Relaxed structures: P41212 SiO2(100) on I-42d CuInS2(101)

3 cells of SiO2(100) on 3 of CuInS2(101), with [001] along [11-1]; the film is strained by +1.5% and −1.2% in the plane and +0.0% along its normal. The learned potential PET-MAD placed the film on the substrate, for up to three pairs of terminations. DFT then relaxed up to 6 Å on each side of the interface, with the rest of the substrate held and the rest of the film rigid, and the same atoms of each slab alone.

The interface (30 Cu, 30 In, 96 O, 60 S and 48 Si atoms), relaxed in r2SCAN+rVV10:
264
Lattice="-2.7485 6.1944 0 -13.7427 -6.1944 0 0 0 57.6" pbc="T T F"
S -12.278 -4.136 6.548
S -9.529 2.058 6.548
S -4.032 2.058 6.548
Cu -13.749 -5.532 7.185
Cu -11 0.662 7.185
Cu -5.503 0.662 7.185
Cu -13.433 -2.775 7.837
Cu -7.936 -2.775 7.837
Cu -5.187 3.42 7.837
S -12.501 -0.626 8.016
S -7.004 -0.626 8.016
S -1.507 -0.626 8.016
In -11.098 -4.754 8.597
In -8.35 1.441 8.597
In -2.853 1.441 8.597
S -15.016 -2.957 9.38
S -9.519 -2.957 9.38
S -6.77 3.237 9.38
In -10.993 -1.04 9.965
In -5.496 -1.04 9.965
In -2.747 5.154 9.965
S -12.349 -5.336 10.704
S -9.6 0.859 10.704
S -4.103 0.859 10.704
Cu -13.73 -3.565 11.187
Cu -8.233 -3.566 11.187
Cu -5.484 2.629 11.187
S -12.528 -1.709 11.798
S -7.031 -1.709 11.798
S -4.282 4.486 11.798
Cu -13.743 0.145 12.414
Cu -8.246 0.145 12.414
Cu -2.749 0.145 12.414
S -9.62 -4.267 12.887
S -6.871 1.927 12.887
S -1.374 1.927 12.887
In -10.994 -2.343 13.646
In -5.497 -2.343 13.646
In -2.749 3.852 13.646
S -14.957 -0.489 14.262
S -9.46 -0.489 14.262
S -3.963 -0.489 14.262
In -13.743 -4.83 14.877
In -10.994 1.364 14.877
In -5.497 1.364 14.877
S -12.368 -2.906 15.636
S -6.871 -2.906 15.636
S -4.123 3.289 15.636
Cu -13.743 -1.123 16.109
Cu -8.246 -1.123 16.109
Cu -2.748 -1.123 16.109
S -12.528 0.73 16.725
S -7.031 0.73 16.725
S -1.534 0.73 16.725
Cu -10.994 -3.611 17.34
Cu -8.246 2.584 17.34
Cu -2.749 2.584 17.34
S -15.117 -1.828 17.813
S -9.62 -1.828 17.813
S -4.123 -1.828 17.813
In -13.743 -6.098 18.572
In -10.994 0.097 18.572
In -5.497 0.096 18.572
S -12.209 -4.244 19.188
S -9.46 1.95 19.188
S -3.963 1.95 19.188
In -13.743 -2.391 19.804
In -8.246 -2.391 19.804
In -5.497 3.803 19.804
S -12.368 -0.467 20.562
S -6.871 -0.467 20.562
S -1.374 -0.467 20.562
Cu -10.994 -4.878 21.035
Cu -8.246 1.316 21.035
Cu -2.749 1.316 21.035
S -9.78 -3.025 21.651
S -7.031 3.17 21.651
S -1.534 3.17 21.651
Cu -10.994 -1.171 22.267
Cu -5.497 -1.171 22.267
Cu -2.749 5.023 22.267
S -15.117 0.611 22.739
S -9.62 0.611 22.739
S -4.123 0.611 22.739
In -13.743 -3.659 23.498
In -8.246 -3.659 23.498
In -5.497 2.536 23.498
S -12.209 -1.805 24.114
S -6.712 -1.805 24.114
S -3.963 4.389 24.114
In -13.743 0.048 24.73
In -8.246 0.048 24.73
In -2.749 0.048 24.73
S -9.736 -4.125 25.375
S -6.903 2.01 25.467
S -1.393 1.97 25.485
Cu -2.705 3.794 25.901
Cu -10.965 -2.267 25.979
Cu -5.517 -2.344 26.028
S -15.22 -0.651 26.647
S -9.763 -0.454 26.615
Cu -13.399 -4.85 26.724
S -4.127 -0.649 26.742
Cu -5.433 1.17 27.035
Cu -11.044 1.393 26.958
S -7.305 -2.786 27.477
S -4.133 3.055 27.487
S -12.388 -3.078 27.563
In -13.8 -1.207 28.702
In -8.45 -0.81 28.798
S -12.009 0.473 28.778
In -5.554 4.7 28.826
S -6.675 0.951 28.902
In -8.429 2.593 29.032
In -10.994 -4.098 29.251
In -2.889 2.62 29.535
S -1.63 0.43 30.006
S -5.111 -1.432 30.243
O -14.623 0.393 30.194
O -9.402 1.143 30.189
O -4.758 3.336 30.381
S -14.682 -2.635 30.48
S -10.112 -2.288 30.732
Si -9.783 1.441 31.71
Si -14.553 0.153 31.788
Si -5.075 3.489 31.948
O -11.379 1.414 31.976
Si -1.137 0.087 32.146
Si -5.218 -2.287 32.217
O -9.244 2.927 32.184
Si -9.865 -3.79 32.269
O -16.056 -0.183 32.311
O -11.265 -4.597 32.366
O -6.587 3.081 32.375
O -13.538 -0.933 32.481
O -4.805 5.002 32.473
O -9.054 0.352 32.659
O -4.059 2.489 32.686
O -1.472 1.198 33.261
O -5.37 -1.214 33.409
O -9.617 -3.13 33.705
Si -13.195 -1.524 33.946
O -13.654 -3.073 34.195
O -11.593 -1.414 34.193
Si -8.579 0.405 34.195
O -6.987 0.675 34.258
Si -3.958 2.412 34.296
Si -5.605 -0.101 34.568
Si -1.138 2.135 34.553
Si -10.196 -2.033 34.724
O -4.325 0.883 34.659
O -2.517 2.947 34.769
O -8.992 -0.978 34.899
O -14.011 -0.608 34.994
O -9.401 1.551 34.979
O -5 3.437 34.975
O -0.962 1.355 35.962
O -5.748 -0.69 36.055
O -10.411 -2.678 36.175
Si -14.431 -0.341 36.52
Si -9.85 1.724 36.52
Si -5.269 3.789 36.52
O -16.015 -0.57 36.719
O -11.434 1.495 36.719
O -6.853 3.56 36.719
O -11.301 -5.004 36.869
O -6.72 -2.939 36.869
O -2.139 -0.875 36.869
Si -10.079 -3.967 37.07
Si -5.498 -1.902 37.07
Si -0.918 0.163 37.07
O -13.618 -1.368 37.462
O -9.037 0.697 37.462
O -4.456 2.762 37.462
O -10.05 -3.475 38.605
O -5.469 -1.411 38.605
O -0.888 0.654 38.605
Si -13.241 -1.678 38.998
Si -8.66 0.387 38.998
Si -4.079 2.452 38.998
O -11.656 -1.451 39.196
O -7.075 0.614 39.196
O -2.494 2.679 39.196
O -13.622 -3.209 39.347
O -9.041 -1.144 39.347
O -4.46 0.921 39.347
Si -10.262 -2.183 39.548
Si -5.681 -0.118 39.548
Si -1.1 1.947 39.548
O -14.055 -0.652 39.939
O -9.474 1.413 39.939
O -4.893 3.478 39.939
O -10.292 -2.673 41.083
O -5.712 -0.608 41.083
O -1.131 1.456 41.083
Si -14.431 -0.341 41.475
Si -9.85 1.724 41.475
Si -5.269 3.789 41.475
O -16.015 -0.57 41.674
O -11.434 1.495 41.674
O -6.853 3.56 41.674
O -11.301 -5.004 41.824
O -6.72 -2.939 41.824
O -2.139 -0.875 41.824
Si -10.079 -3.967 42.025
Si -5.498 -1.902 42.025
Si -0.918 0.163 42.025
O -13.618 -1.368 42.417
O -9.037 0.697 42.417
O -4.456 2.762 42.417
O -10.05 -3.475 43.56
O -5.469 -1.411 43.56
O -0.888 0.654 43.56
Si -13.241 -1.678 43.953
Si -8.66 0.387 43.953
Si -4.079 2.452 43.953
O -11.656 -1.451 44.151
O -7.075 0.614 44.151
O -2.494 2.679 44.151
O -13.622 -3.209 44.303
O -9.041 -1.144 44.303
O -4.46 0.921 44.303
Si -10.262 -2.183 44.503
Si -5.681 -0.118 44.503
Si -1.1 1.947 44.503
O -14.055 -0.652 44.894
O -9.474 1.413 44.894
O -4.893 3.478 44.894
O -10.336 -2.654 46.051
O -5.755 -0.589 46.051
O -1.174 1.476 46.051
Si -14.529 -0.293 46.379
Si -9.948 1.772 46.379
Si -5.367 3.837 46.379
O -16.1 -0.589 46.482
O -11.519 1.476 46.482
O -6.938 3.541 46.482
O -11.386 -4.976 46.766
O -6.805 -2.911 46.766
O -2.224 -0.846 46.766
Si -10.119 -3.972 46.971
Si -5.538 -1.907 46.971
Si -0.958 0.158 46.971
O -13.805 -1.314 47.435
O -9.224 0.751 47.435
O -4.643 2.816 47.435
O -9.978 -3.575 48.507
Si -13.01 -2.078 48.544
O -5.397 -1.51 48.507
Si -8.429 -0.013 48.544
O -0.816 0.555 48.507
Si -3.848 2.052 48.544
O -11.57 -1.56 48.829
O -6.989 0.505 48.829
O -2.408 2.57 48.829
O -13.612 -3.331 49.211
O -9.031 -1.266 49.211
O -4.45 0.799 49.211
Si -10.255 -2.38 49.61
Si -5.674 -0.315 49.61
Si -1.093 1.75 49.61
O -10.468 -2.689 51.073
O -5.887 -0.624 51.073
O -1.306 1.44 51.073

The strained slab of P41212 SiO2(100) alone (96 O and 48 Si atoms), relaxed in r2SCAN+rVV10:
144
Lattice="-2.7485 6.1944 0 -13.7427 -6.1944 0 0 0 34.56" pbc="T T F"
O -13.721 -0.446 6.785
O -9.136 1.661 6.801
O -4.562 3.685 6.79
Si -14.247 -0.463 8.197
Si -9.665 1.616 8.211
Si -5.083 3.662 8.203
O -15.91 -0.587 8.512
O -11.33 1.489 8.507
O -6.747 3.532 8.516
O -13.974 1.004 9.095
O -9.391 3.07 9.13
O -4.811 5.127 9.106
Si -9.906 -4.382 9.218
Si -5.317 -2.321 9.23
Si -0.743 -0.257 9.222
O -13.668 -1.541 9.321
O -9.095 0.52 9.32
O -4.503 2.581 9.323
O -9.933 -3.26 10.317
O -5.329 -1.186 10.315
O -0.77 0.873 10.313
Si -13.231 -1.663 10.837
Si -8.651 0.399 10.835
Si -4.069 2.469 10.84
O -11.637 -1.375 11.032
O -7.055 0.684 11.023
O -2.474 2.757 11.034
O -13.568 -3.152 11.382
Si -10.243 -2.087 11.404
O -8.988 -1.09 11.381
Si -5.658 -0.02 11.405
O -4.408 0.984 11.395
Si -1.08 2.043 11.403
O -14.039 -0.603 11.762
O -9.455 1.459 11.764
O -4.878 3.531 11.762
O -10.331 -2.711 12.883
O -5.753 -0.647 12.881
O -1.168 1.418 12.881
Si -14.428 -0.343 13.302
Si -9.848 1.722 13.302
Si -5.267 3.787 13.302
O -16.013 -0.572 13.5
O -11.432 1.493 13.5
O -6.851 3.558 13.5
O -11.299 -5.006 13.651
O -6.718 -2.942 13.651
O -2.137 -0.877 13.651
Si -10.077 -3.969 13.852
Si -5.496 -1.904 13.852
Si -0.915 0.161 13.852
O -13.616 -1.37 14.244
O -9.035 0.695 14.244
O -4.454 2.759 14.244
O -10.048 -3.478 15.387
O -5.467 -1.413 15.387
O -0.886 0.652 15.387
Si -13.239 -1.68 15.78
Si -8.658 0.385 15.78
Si -4.077 2.449 15.78
O -11.654 -1.453 15.978
O -7.073 0.612 15.978
O -2.492 2.677 15.978
O -13.62 -3.211 16.129
O -9.039 -1.146 16.129
O -4.458 0.919 16.129
Si -10.26 -2.185 16.329
Si -5.679 -0.12 16.329
Si -1.098 1.944 16.329
O -14.053 -0.654 16.721
O -9.472 1.411 16.721
O -4.891 3.475 16.721
O -10.29 -2.675 17.865
O -5.709 -0.611 17.865
O -1.129 1.454 17.865
Si -14.428 -0.343 18.257
Si -9.848 1.722 18.257
Si -5.267 3.787 18.257
O -16.013 -0.572 18.455
O -11.432 1.493 18.455
O -6.851 3.558 18.455
O -11.299 -5.006 18.606
O -6.718 -2.942 18.606
O -2.137 -0.877 18.606
Si -10.077 -3.969 18.807
Si -5.496 -1.904 18.807
Si -0.915 0.161 18.807
O -13.616 -1.37 19.199
O -9.035 0.695 19.199
O -4.454 2.759 19.199
O -10.048 -3.478 20.342
O -5.467 -1.413 20.342
O -0.886 0.652 20.342
Si -13.239 -1.68 20.735
Si -8.658 0.385 20.735
Si -4.077 2.449 20.735
O -11.654 -1.453 20.933
O -7.073 0.612 20.933
O -2.492 2.677 20.933
O -13.62 -3.211 21.084
O -9.039 -1.146 21.084
O -4.458 0.919 21.084
Si -10.26 -2.185 21.284
Si -5.679 -0.12 21.284
Si -1.098 1.944 21.284
O -14.053 -0.654 21.676
O -9.472 1.411 21.676
O -4.891 3.475 21.676
O -10.334 -2.656 22.833
O -5.753 -0.591 22.833
O -1.172 1.474 22.833
Si -14.527 -0.295 23.16
Si -9.946 1.77 23.16
Si -5.365 3.835 23.16
O -16.098 -0.591 23.264
O -11.517 1.474 23.264
O -6.936 3.538 23.264
O -11.383 -4.978 23.547
O -6.803 -2.913 23.547
O -2.222 -0.848 23.547
Si -10.117 -3.974 23.753
Si -5.536 -1.909 23.753
Si -0.956 0.156 23.753
O -13.803 -1.316 24.217
O -9.222 0.749 24.217
O -4.641 2.813 24.217
O -9.976 -3.577 25.288
Si -13.007 -2.08 25.326
O -5.395 -1.512 25.288
Si -8.427 -0.015 25.326
O -0.814 0.552 25.288
Si -3.846 2.049 25.326
O -11.568 -1.562 25.611
O -6.987 0.503 25.611
O -2.406 2.567 25.611
O -13.61 -3.333 25.993
O -9.029 -1.269 25.993
O -4.448 0.796 25.993
Si -10.253 -2.382 26.392
Si -5.672 -0.317 26.392
Si -1.091 1.748 26.392
O -10.466 -2.692 27.855
O -5.885 -0.627 27.855
O -1.304 1.438 27.855

The interface (30 Cu, 30 In, 96 O, 60 S and 48 Si atoms), relaxed in r2SCAN+rVV10:
264
Lattice="-2.7485 6.1944 0 -13.7427 -6.1944 0 0 0 57.6" pbc="T T F"
S -12.278 -4.136 7.069
S -9.529 2.058 7.069
S -4.032 2.058 7.069
Cu -13.749 -5.532 7.706
Cu -11 0.662 7.706
Cu -5.503 0.662 7.706
Cu -13.433 -2.775 8.357
Cu -7.936 -2.775 8.357
Cu -5.187 3.42 8.357
S -12.501 -0.626 8.536
S -7.004 -0.626 8.536
S -1.507 -0.626 8.536
In -11.098 -4.754 9.117
In -8.35 1.441 9.117
In -2.853 1.441 9.117
S -15.016 -2.957 9.901
S -9.519 -2.957 9.901
S -6.77 3.237 9.901
In -10.993 -1.04 10.485
In -5.496 -1.04 10.485
In -2.747 5.154 10.485
S -12.349 -5.336 11.224
S -9.6 0.859 11.224
S -4.103 0.859 11.224
Cu -13.73 -3.565 11.707
Cu -8.233 -3.566 11.707
Cu -5.484 2.629 11.707
S -12.528 -1.709 12.319
S -7.031 -1.709 12.319
S -4.282 4.486 12.319
Cu -13.743 0.145 12.935
Cu -8.246 0.145 12.935
Cu -2.749 0.145 12.935
S -9.62 -4.267 13.408
S -6.871 1.927 13.408
S -1.374 1.927 13.408
In -10.994 -2.343 14.166
In -5.497 -2.343 14.166
In -2.749 3.852 14.166
S -14.957 -0.489 14.782
S -9.46 -0.489 14.782
S -3.963 -0.489 14.782
In -13.743 -4.83 15.398
In -10.994 1.364 15.398
In -5.497 1.364 15.398
S -12.368 -2.906 16.157
S -6.871 -2.906 16.157
S -4.123 3.289 16.157
Cu -13.743 -1.123 16.629
Cu -8.246 -1.123 16.629
Cu -2.748 -1.123 16.629
S -12.528 0.73 17.245
S -7.031 0.73 17.245
S -1.534 0.73 17.245
Cu -10.994 -3.611 17.861
Cu -8.246 2.584 17.861
Cu -2.749 2.584 17.861
S -15.117 -1.828 18.334
S -9.62 -1.828 18.334
S -4.123 -1.828 18.334
In -13.743 -6.098 19.093
In -10.994 0.097 19.093
In -5.497 0.096 19.093
S -12.209 -4.244 19.708
S -9.46 1.95 19.708
S -3.963 1.95 19.708
In -13.743 -2.391 20.324
In -8.246 -2.391 20.324
In -5.497 3.803 20.324
S -12.368 -0.467 21.083
S -6.871 -0.467 21.083
S -1.374 -0.467 21.083
Cu -10.994 -4.878 21.556
Cu -8.246 1.316 21.556
Cu -2.749 1.316 21.556
S -9.78 -3.025 22.172
S -7.031 3.17 22.172
S -1.534 3.17 22.172
Cu -10.994 -1.171 22.787
Cu -5.497 -1.171 22.787
Cu -2.749 5.023 22.787
S -15.117 0.611 23.26
S -9.62 0.611 23.26
S -4.123 0.611 23.26
In -13.743 -3.659 24.019
In -8.246 -3.659 24.019
In -5.497 2.536 24.019
S -12.209 -1.805 24.635
S -6.712 -1.805 24.635
S -3.963 4.389 24.635
In -13.743 0.048 25.25
In -8.246 0.048 25.25
In -2.749 0.048 25.25
S -9.652 -4.172 25.994
S -6.88 1.965 26.014
S -1.36 1.957 25.968
Cu -2.71 3.743 26.426
Cu -10.994 -2.378 26.499
Cu -5.518 -2.434 26.523
S -15.255 -0.612 27.052
S -9.838 -0.483 27.074
S -4.184 -0.682 27.261
Cu -13.695 -4.915 27.601
Cu -11.025 1.394 27.723
Cu -5.61 1.116 27.774
S -4.035 2.79 28.032
S -12.453 -3.07 28.142
S -6.964 -2.953 28.281
In -13.658 -1.047 28.904
In -5.16 4.769 28.942
In -8.302 -0.978 28.992
S -0.895 0.421 29.463
S -12.299 0.869 29.568
S -7.009 0.951 29.595
In -2.61 2.043 29.887
In -11.135 -3.615 30.155
In -8.316 3.044 30.333
S -10.278 -1.249 30.543
S -15.399 -1.919 30.563
S -6.032 3.727 31.157
O -3.251 0.984 31.52
O -6.778 -2.014 31.575
O -11.853 -4.07 31.986
O -6.011 0.387 32.534
Si -14.867 -2.234 32.607
Si -10.078 -0.74 32.647
Si -5.781 1.99 32.601
Si -6.971 -0.937 32.746
O -13.286 -2.019 32.812
O -8.522 -0.391 32.809
Si -2.999 1.53 33.005
O -1.681 2.504 33.031
Si -12.004 -2.984 33.141
O -10.958 0.502 33.229
O -10.653 -2.077 33.332
O -4.381 2.37 33.318
O -15.68 -1.112 33.421
O -7.021 2.572 33.453
O -6.761 -1.562 34.243
O -2.803 0.472 34.199
O -12.275 -3.601 34.594
Si -11.434 0.968 34.733
O -13.044 0.833 34.914
O -8.279 -3.668 34.954
Si -6.997 2.957 35.02
Si -2.345 5.112 34.986
O -3.918 4.842 35.131
O -3.799 -1.706 35.253
Si -7.052 -2.695 35.367
Si -2.595 -0.632 35.352
Si -11.696 -4.786 35.507
O -8.47 2.61 35.54
O -15.629 0.325 35.596
O -15.26 -2.221 35.775
O -10.683 -0.002 35.79
O -5.989 1.963 35.771
O -7.254 -2.089 36.843
O -2.566 -0.031 36.85
O -11.52 -4.227 37.002
Si -14.865 -2.421 37.326
Si -10.284 -0.356 37.326
Si -5.704 1.709 37.326
O -13.281 -2.192 37.525
O -8.7 -0.127 37.525
O -4.119 1.938 37.525
O -10.665 -1.887 37.675
O -6.084 0.178 37.675
O -1.503 2.243 37.675
Si -11.887 -2.924 37.876
Si -7.306 -0.86 37.876
Si -2.725 1.205 37.876
O -15.678 -1.393 38.268
O -11.097 0.671 38.268
O -6.516 2.736 38.268
O -11.916 -3.416 39.412
O -7.335 -1.351 39.412
O -2.755 0.714 39.412
Si -11.474 0.981 39.804
Si -6.893 3.046 39.804
Si -2.312 5.111 39.804
O -13.059 0.754 40.003
O -8.478 2.819 40.003
O -3.897 4.884 40.003
O -12.925 -5.747 40.154
O -8.345 -3.682 40.154
O -3.764 -1.618 40.154
Si -11.705 -4.708 40.354
Si -7.124 -2.643 40.354
Si -2.543 -0.579 40.354
O -15.241 -2.11 40.745
O -10.66 -0.045 40.745
O -6.079 2.02 40.745
O -11.674 -4.218 41.889
O -7.093 -2.153 41.889
O -2.512 -0.088 41.889
Si -14.865 -2.421 42.281
Si -10.284 -0.356 42.281
Si -5.704 1.709 42.281
O -13.281 -2.192 42.48
O -8.7 -0.127 42.48
O -4.119 1.938 42.48
O -10.665 -1.887 42.63
O -6.084 0.178 42.63
O -1.503 2.243 42.63
Si -11.887 -2.924 42.831
Si -7.306 -0.86 42.831
Si -2.725 1.205 42.831
O -15.678 -1.393 43.223
O -11.097 0.671 43.223
O -6.516 2.736 43.223
O -11.916 -3.416 44.367
O -7.335 -1.351 44.367
O -2.755 0.714 44.367
Si -11.474 0.981 44.759
Si -6.893 3.046 44.759
Si -2.312 5.111 44.759
O -13.059 0.754 44.958
O -8.478 2.819 44.958
O -3.897 4.884 44.958
O -12.925 -5.747 45.109
O -8.345 -3.682 45.109
O -3.764 -1.618 45.109
Si -11.705 -4.708 45.309
Si -7.124 -2.643 45.309
Si -2.543 -0.579 45.309
O -15.241 -2.11 45.7
O -10.66 -0.045 45.7
O -6.079 2.02 45.7
O -11.71 -4.227 46.856
O -7.129 -2.162 46.856
O -2.549 -0.097 46.856
Si -14.918 -2.4 47.256
Si -10.337 -0.335 47.256
Si -5.756 1.73 47.256
O -13.327 -2.192 47.499
O -8.746 -0.127 47.499
O -4.165 1.938 47.499
O -10.703 -1.885 47.554
O -6.122 0.18 47.554
O -1.541 2.245 47.554
Si -11.917 -2.903 47.769
Si -7.336 -0.838 47.769
Si -2.755 1.227 47.769
O -15.784 -1.369 48.143
O -11.203 0.696 48.143
O -6.623 2.761 48.143
O -11.846 -3.512 49.296
O -7.265 -1.448 49.296
O -2.684 0.617 49.296
Si -11.615 -4.982 49.801
Si -7.034 -2.917 49.801
Si -15.857 -1.357 49.808
Si -2.453 -0.852 49.801
Si -11.276 0.708 49.808
Si -6.695 2.772 49.808
O -15.6 0.31 50.092
O -12.937 0.678 50.109
O -11.019 2.375 50.092
O -8.356 2.743 50.109
O -6.439 4.439 50.092
O -3.775 4.808 50.109
O -14.999 -2.387 50.53
O -10.418 -0.322 50.53
O -5.837 1.743 50.53

The strained slab of P41212 SiO2(100) alone (96 O and 48 Si atoms), relaxed in r2SCAN+rVV10:
144
Lattice="-2.7485 6.1944 0 -13.7427 -6.1944 0 0 0 32" pbc="T T F"
O -4.04 1.399 6.827
O -11.778 -4.478 6.874
O -6.895 -2.334 6.958
O -8.627 -0.2 7.261
O -13.264 -2.206 7.413
O -10.687 -1.988 7.422
Si -11.854 -3.17 7.649
Si -10.097 -0.556 7.599
Si -7.211 -1.06 7.732
O -1.693 2.372 7.69
Si -14.752 -2.42 7.765
O -6.083 0.124 7.885
Si -5.299 1.488 7.947
O -15.724 -1.243 8.141
O -11.079 0.58 8.083
Si -2.953 1.389 8.054
O -6.34 2.72 8.085
O -2.214 0.112 8.693
O -4.12 1.74 9.143
O -11.934 -3.316 9.304
O -7.64 -1.292 9.337
Si -11.533 0.974 9.609
Si -6.964 3.064 9.554
O -8.555 2.924 9.679
Si -2.339 5.186 9.735
O -13.119 0.729 9.763
O -8.397 -3.721 9.993
O -3.767 -1.625 9.96
O -13.004 -5.673 10.063
Si -7.213 -2.613 10.139
Si -2.455 -0.72 10.082
O -3.798 4.664 10.131
Si -11.721 -4.664 10.159
O -15.091 -2.078 10.461
O -10.696 -0.084 10.503
O -6.27 2.013 10.569
O -2.517 0.047 11.496
O -11.635 -4.242 11.712
O -7.097 -2.19 11.703
Si -14.866 -2.416 12.043
Si -10.285 -0.351 12.043
Si -5.704 1.713 12.043
O -13.281 -2.187 12.242
O -8.7 -0.122 12.242
O -4.12 1.943 12.242
O -10.666 -1.882 12.392
O -6.085 0.183 12.392
O -1.504 2.247 12.392
Si -11.888 -2.92 12.593
Si -7.307 -0.855 12.593
Si -2.726 1.21 12.593
O -15.678 -1.389 12.986
O -11.098 0.676 12.986
O -6.517 2.741 12.986
O -11.917 -3.411 14.129
O -7.336 -1.346 14.129
O -2.755 0.719 14.129
Si -11.475 0.986 14.521
Si -6.894 3.051 14.521
Si -2.313 5.116 14.521
O -13.06 0.759 14.72
O -8.479 2.824 14.72
O -3.898 4.888 14.72
O -12.926 -5.742 14.871
O -8.345 -3.678 14.871
O -3.764 -1.613 14.871
Si -11.706 -4.704 15.071
Si -7.125 -2.639 15.071
Si -2.544 -0.574 15.071
O -15.241 -2.105 15.462
O -10.661 -0.04 15.462
O -6.08 2.025 15.462
O -11.675 -4.213 16.607
O -7.094 -2.148 16.607
O -2.513 -0.084 16.607
Si -14.866 -2.416 16.998
Si -10.285 -0.351 16.998
Si -5.704 1.713 16.998
O -13.281 -2.187 17.197
O -8.7 -0.122 17.197
O -4.12 1.943 17.197
O -10.666 -1.882 17.347
O -6.085 0.183 17.347
O -1.504 2.247 17.347
Si -11.888 -2.92 17.548
Si -7.307 -0.855 17.548
Si -2.726 1.21 17.548
O -15.678 -1.389 17.941
O -11.098 0.676 17.941
O -6.517 2.741 17.941
O -11.917 -3.411 19.084
O -7.336 -1.346 19.084
O -2.755 0.719 19.084
Si -11.475 0.986 19.476
Si -6.894 3.051 19.476
Si -2.313 5.116 19.476
O -13.06 0.759 19.675
O -8.479 2.824 19.675
O -3.898 4.888 19.675
O -12.926 -5.742 19.826
O -8.345 -3.678 19.826
O -3.764 -1.613 19.826
Si -11.706 -4.704 20.026
Si -7.125 -2.639 20.026
Si -2.544 -0.574 20.026
O -15.241 -2.105 20.417
O -10.661 -0.04 20.417
O -6.08 2.025 20.417
O -11.711 -4.222 21.573
O -7.13 -2.157 21.573
O -2.549 -0.093 21.573
Si -14.919 -2.395 21.973
Si -10.338 -0.33 21.973
Si -5.757 1.734 21.973
O -13.328 -2.187 22.217
O -8.747 -0.122 22.217
O -4.166 1.943 22.217
O -10.703 -1.88 22.271
O -6.122 0.185 22.271
O -1.542 2.25 22.271
Si -11.917 -2.898 22.486
Si -7.336 -0.833 22.486
Si -2.756 1.231 22.486
O -15.785 -1.364 22.86
O -11.204 0.701 22.86
O -6.623 2.765 22.86
O -11.847 -3.508 24.013
O -7.266 -1.443 24.013
O -2.685 0.622 24.013
Si -11.616 -4.977 24.518
Si -7.035 -2.913 24.518
Si -15.858 -1.353 24.526
Si -2.454 -0.848 24.518
Si -11.277 0.712 24.526
Si -6.696 2.777 24.526
O -15.601 0.315 24.809
O -12.938 0.683 24.826
O -11.02 2.379 24.809
O -8.357 2.748 24.826
O -6.439 4.444 24.809
O -3.776 4.813 24.826
O -15 -2.382 25.247
O -10.419 -0.317 25.247
O -5.838 1.747 25.247
